Relaxed structures: Pmc21 AlGaN2(010) [wurtzite (10-10)] on Pna21 ZnSiN2(100)

2 cells of AlGaN2(010) on 1 of ZnSiN2(100), with [001] along [001]; the film is strained by −0.6% and −1.4% in the plane and +0.7% along its normal. The learned potential PET-MAD placed the film on the substrate, for up to three pairs of terminations. DFT then relaxed up to 6 Å on each side of the interface, with the rest of the substrate held and the rest of the film rigid, and the same atoms of each slab alone.

The interface (16 Al, 16 Ga, 60 N, 14 Si and 14 Zn atoms), relaxed in r2SCAN+rVV10:
120
Lattice="5.0186 0 0 0 6.2443 0 0 0 51.84" pbc="T T F"
N 0.488 5.348 6.711
Zn 2.351 5.465 6.946
N 0.771 2.506 7.02
Si 2.385 2.41 7.27
Zn 5.017 0.754 7.538
N 3.296 3.793 7.488
Si 0.037 3.984 7.563
N 3.017 0.945 7.83
N 0.461 4.049 9.314
Si 2.495 0.767 9.531
Zn 2.489 3.928 9.514
N 0.776 0.621 9.596
Si 0.016 5.458 10.242
N 3.289 5.623 10.168
Zn 0.011 2.342 10.293
N 2.993 2.179 10.429
N 0.476 5.296 11.923
Si 2.506 2.341 12.107
Zn 2.51 5.467 12.05
N 0.771 2.505 12.195
N 3.28 3.739 12.778
Zn 0 0.777 12.923
Si 5.015 3.903 12.867
N 2.985 0.948 13.05
N 0.476 4.071 14.538
Si 2.506 0.781 14.721
Zn 2.51 3.899 14.665
N 0.771 0.617 14.81
N 3.28 5.627 15.392
Zn 0 2.345 15.538
Si 5.015 5.463 15.481
N 2.985 2.174 15.665
N 0.476 5.296 17.152
Si 2.506 2.341 17.336
Zn 2.51 5.467 17.279
N 0.771 2.505 17.424
N 3.28 3.739 18.007
Si 5.015 3.903 18.096
Zn 0 0.777 18.152
N 2.985 0.948 18.279
N 0.476 4.068 19.765
Zn 2.501 3.908 19.878
Si 2.508 0.786 19.951
N 0.772 0.608 20.05
N 3.281 5.622 20.608
Si 5.013 5.451 20.721
Zn 5.014 2.341 20.752
N 2.984 2.205 20.869
N 0.457 5.259 22.405
Si 2.491 2.299 22.543
Zn 2.493 5.448 22.475
N 0.758 2.494 22.622
N 3.251 3.718 23.324
Si 0.007 3.862 23.346
Zn 4.985 0.763 23.383
N 2.985 0.89 23.375
N 0.521 3.938 25.051
Ga 2.455 0.806 25.2
Ga 2.504 3.896 25.155
N 0.548 0.792 25.284
Al 4.987 2.346 26.066
N 3.113 2.375 26.142
N 3.109 5.453 26.094
Al 4.988 5.491 26.066
N 0.6 2.375 27.84
N 0.598 5.456 27.839
Al 2.476 2.36 27.897
Al 2.476 5.468 27.877
N 3.041 0.788 28.76
Ga 4.99 0.793 28.78
N 3.041 3.918 28.776
Ga 4.98 3.916 28.802
N 0.528 0.796 30.65
Ga 2.475 0.792 30.622
N 0.528 3.918 30.65
Ga 2.475 3.914 30.622
Al 4.981 2.356 31.535
Al 4.981 5.478 31.535
N 3.102 2.349 31.577
N 3.102 5.471 31.577
N 0.594 2.35 33.305
Al 2.473 2.356 33.348
N 0.594 5.472 33.305
Al 2.473 5.479 33.348
N 3.038 0.797 34.233
N 3.038 3.919 34.233
Ga 4.986 0.793 34.261
Ga 4.986 3.915 34.261
N 0.528 0.796 36.122
Ga 2.475 0.792 36.095
N 0.528 3.918 36.122
Ga 2.475 3.914 36.095
N 3.102 2.349 37.049
Al 4.981 2.356 37.007
N 3.102 5.471 37.049
Al 4.981 5.478 37.007
N 0.594 2.35 38.778
Al 2.473 2.356 38.821
N 0.594 5.472 38.778
Al 2.473 5.479 38.821
N 3.038 0.797 39.706
Ga 4.986 0.793 39.733
N 3.038 3.919 39.706
Ga 4.986 3.915 39.733
N 0.536 0.793 41.591
Ga 2.49 0.794 41.576
N 0.536 3.915 41.591
Ga 2.49 3.917 41.576
Al 4.97 2.354 42.431
Al 4.97 5.476 42.431
N 3.1 2.355 42.522
N 3.1 5.478 42.522
N 0.609 2.353 44.246
N 0.609 5.476 44.246
Al 2.481 2.353 44.363
Al 2.481 5.476 44.363
Ga 4.816 0.792 44.927
Ga 4.816 3.914 44.927
N 3.026 0.792 45.149
N 3.026 3.914 45.149

The strained slab of Pmc21 AlGaN2(010) [wurtzite (10-10)] alone (16 Al, 16 Ga and 32 N atoms), relaxed in r2SCAN+rVV10:
64
Lattice="5.0186 0 0 0 6.2443 0 0 0 33.6" pbc="T T F"
N 0.543 0.793 6.828
N 0.543 3.915 6.828
Ga 2.333 0.792 7.037
Ga 2.333 3.914 7.037
Al 5.014 2.354 7.608
Al 5.014 5.476 7.608
N 3.139 2.353 7.729
N 3.139 5.476 7.729
N 0.607 2.354 9.459
Al 2.477 2.353 9.541
N 0.607 5.476 9.459
Al 2.477 5.476 9.541
N 3.058 0.792 10.389
Ga 5.01 0.793 10.399
N 3.058 3.914 10.389
Ga 5.01 3.915 10.399
Ga 2.488 0.792 12.245
Ga 2.488 3.915 12.245
N 0.541 0.796 12.273
N 0.541 3.919 12.273
N 3.115 2.349 13.2
Al 4.993 2.356 13.158
N 3.115 5.472 13.2
Al 4.993 5.479 13.158
N 0.607 2.35 14.928
N 0.607 5.472 14.928
Al 2.485 2.357 14.971
Al 2.485 5.479 14.971
N 3.051 0.797 15.856
Ga 4.998 0.793 15.884
N 3.051 3.919 15.856
Ga 4.998 3.916 15.884
N 0.541 0.796 17.745
Ga 2.488 0.792 17.718
N 0.541 3.919 17.745
Ga 2.488 3.915 17.718
Al 4.993 2.356 18.631
Al 4.993 5.479 18.631
N 3.115 2.349 18.673
N 3.115 5.472 18.673
N 0.607 2.35 20.401
Al 2.485 2.357 20.444
N 0.607 5.472 20.401
Al 2.485 5.479 20.444
N 3.051 0.797 21.329
N 3.051 3.919 21.329
Ga 4.998 0.793 21.357
Ga 4.998 3.916 21.357
N 0.549 0.793 23.214
Ga 2.503 0.794 23.199
N 0.549 3.915 23.214
Ga 2.503 3.917 23.199
N 3.113 2.356 24.145
Al 4.983 2.354 24.054
N 3.113 5.478 24.145
Al 4.983 5.476 24.054
N 0.622 2.353 25.869
N 0.622 5.476 25.869
Al 2.494 2.354 25.986
Al 2.494 5.476 25.986
Ga 4.828 0.792 26.55
Ga 4.828 3.914 26.55
N 3.038 0.792 26.772
N 3.038 3.914 26.772
